Relaxed crystal structures

CsK3O(NO2)2 (Immm), relaxed in r2SCAN:
{"group": "Immm", "cell": {"a": 5.144, "b": 5.674, "c": 15.768}, "sites": [["Cs", "2a", 0, 0, 0], ["K", "2c", 0.5, 0.5, 0], ["K", "4j", 0.5, 0, 0.3347], ["N", "4j", 0.5, 0, 0.1227], ["O", "2d", 0.5, 0, 0.5], ["O", "8l", 0, 0.3112, 0.3349]]}

KMn2O4 (P21/m), relaxed in r2SCAN:
{"group": "P2_1/m", "cell": {"a": 5.229, "b": 5.669, "c": 6.471, "beta": 103.38}, "sites": [["K", "2e", 0.2049, 0.25, 0.4997], ["Mn", "2e", -0.006, 0.25, 0.9926], ["Mn", "2b", 0.5, 0, 0], ["O", "2e", 0.4138, 0.25, 0.165], ["O", "2e", 0.5873, 0.25, 0.8337], ["O", "4f", 0.8691, 0.0009, 0.1508]]}

K2Mn2ReO6 (C2/m), relaxed in r2SCAN:
{"group": "C2/m", "cell": {"a": 5.599, "b": 8.818, "c": 6.509, "beta": 108.72}, "sites": [["Re", "2a", 0, 0, 0], ["Mn", "4g", 0, 0.3329, 0], ["K", "4h", 0, 0.1734, 0.5], ["O", "4i", 0.7245, 0, 0.1488], ["O", "8j", 0.1993, 0.1743, 0.1749]]}

K2MnCrO4 (I-4), relaxed in r2SCAN:
{"group": "I-4", "cell": {"a": 5.767, "c": 7.547}, "sites": [["Mn", "2a", 0, 0, 0], ["Cr", "2c", 0, 0.5, 0.25], ["K", "2b", 0, 0, 0.5], ["K", "2d", 0, 0.5, 0.75], ["O", "8g", 0.1316, 0.2765, 0.1239]]}

K2MnVO4 (I-4), relaxed in r2SCAN:
{"group": "I-4", "cell": {"a": 5.818, "c": 7.427}, "sites": [["Mn", "2a", 0, 0, 0], ["V", "2c", 0, 0.5, 0.25], ["K", "2b", 0, 0, 0.5], ["K", "2d", 0, 0.5, 0.75], ["O", "8g", 0.136, 0.2678, 0.1318]]}

K2CuCoO4 (I-4), relaxed in r2SCAN:
{"group": "I-4", "cell": {"a": 5.859, "c": 6.757}, "sites": [["Cu", "2a", 0, 0, 0], ["Co", "2c", 0, 0.5, 0.25], ["K", "2b", 0, 0, 0.5], ["K", "2d", 0, 0.5, 0.75], ["O", "8g", 0.1215, 0.2786, 0.0997]]}

K2NiMnO4 (I-4), relaxed in r2SCAN:
{"group": "I-4", "cell": {"a": 5.784, "c": 6.952}, "sites": [["Mn", "2a", 0, 0, 0], ["Ni", "2c", 0, 0.5, 0.25], ["K", "2b", 0, 0, 0.5], ["K", "2d", 0, 0.5, 0.75], ["O", "8g", 0.1272, 0.248, 0.1189]]}
